Relaxed structures: PtAgF6

One point defect at a time was put into PtAgF6: Pt-on-Ag antisite; Pt vacancy. The perfect cell has 32 atoms. Its lattice was held, and the atoms relaxed.

PtAgF6 (R-3), relaxed in LDA (SIESTA):
{"group": "R-3", "cell": {"a": 4.903, "c": 13.888}, "sites": [["Ag", "3a", 0, 0, 0], ["F", "18f", 0.0094, 0.6237, 0.9124], ["Pt", "3b", 0, 0, 0.5]]}

A neutral Pt-on-Ag antisite in PtAgF6 (R-3), 32-atom cell, relaxed in r2SCAN (VASP):
{"group": "R-3", "cell": {"a": 10.126, "c": 14.689}, "sites": [["Ag", "9e", 0, 0.5, 0], ["F", "18f", 0.0004, 0.3224, 0.9048], ["F", "18f", 0.0141, 0.8522, 0.5773], ["F", "18f", 0.0153, 0.8425, 0.9178], ["F", "18f", 0.0216, 0.1742, 0.7533], ["Pt", "3a", 0, 0, 0], ["Pt", "3b", 0, 0, 0.5], ["Pt", "9d", 0, 0.5, 0.5]]}

A neutral Pt-on-Ag antisite in PtAgF6 (R-3), 32-atom cell, relaxed in PBEsol (VASP):
{"group": "R-3", "cell": {"a": 10.221, "c": 14.626}, "sites": [["Ag", "9e", 0, 0.5, 0], ["F", "18f", 0.0038, 0.6759, 0.904], ["F", "18f", 0.0111, 0.1587, 0.5774], ["F", "18f", 0.0178, 0.1727, 0.9177], ["F", "18f", 0.0221, 0.8438, 0.7523], ["Pt", "3a", 0, 0, 0], ["Pt", "3b", 0, 0, 0.5], ["Pt", "9d", 0, 0.5, 0.5]]}

A neutral Pt-on-Ag antisite in PtAgF6 (R-3), 32-atom cell, relaxed in LDA (SIESTA):
{"group": "R-3", "cell": {"a": 9.805, "c": 13.888}, "sites": [["Ag", "9e", 0, 0.5, 0], ["F", "18f", 0.0014, 0.1744, 0.9175], ["F", "18f", 0.0095, 0.315, 0.0911], ["F", "18f", 0.0243, 0.8614, 0.752], ["F", "18f", 0.0255, 0.1728, 0.5782], ["Pt", "3a", 0, 0, 0], ["Pt", "3b", 0, 0, 0.5], ["Pt", "9d", 0, 0.5, 0.5]]}

A neutral Pt vacancy in PtAgF6 (R-3), 32-atom cell, relaxed in r2SCAN (VASP):
{"group": "R-3", "cell": {"a": 10.126, "c": 14.689}, "sites": [["Ag", "3a", 0, 0, 0], ["Ag", "9e", 0, 0.5, 0], ["F", "18f", 0.0069, 0.3473, 0.5762], ["F", "18f", 0.0107, 0.825, 0.9127], ["F", "18f", 0.0121, 0.181, 0.4049], ["F", "18f", 0.0127, 0.1699, 0.7594], ["Pt", "9d", 0, 0.5, 0.5]]}

A neutral Pt vacancy in PtAgF6 (R-3), 32-atom cell, relaxed in PBEsol (VASP):
{"group": "R-3", "cell": {"a": 10.221, "c": 14.626}, "sites": [["Ag", "3a", 0, 0, 0], ["Ag", "9e", 0, 0.5, 0], ["F", "18f", 0.0036, 0.6573, 0.5754], ["F", "18f", 0.0137, 0.1866, 0.9133], ["F", "18f", 0.014, 0.8416, 0.7591], ["F", "18f", 0.0156, 0.8345, 0.4055], ["Pt", "9d", 0, 0.5, 0.5]]}

A neutral Pt vacancy in PtAgF6 (R-3), 32-atom cell, relaxed in LDA (SIESTA):
{"group": "R-3", "cell": {"a": 9.805, "c": 13.888}, "sites": [["Ag", "3a", 0, 0, 0], ["Ag", "9e", 0, 0.5, 0], ["F", "18f", 0.003, 0.3093, 0.0852], ["F", "18f", 0.0051, 0.8154, 0.0896], ["F", "18f", 0.0154, 0.8327, 0.4179], ["F", "18f", 0.0218, 0.8587, 0.7528], ["Pt", "9d", 0, 0.5, 0.5]]}
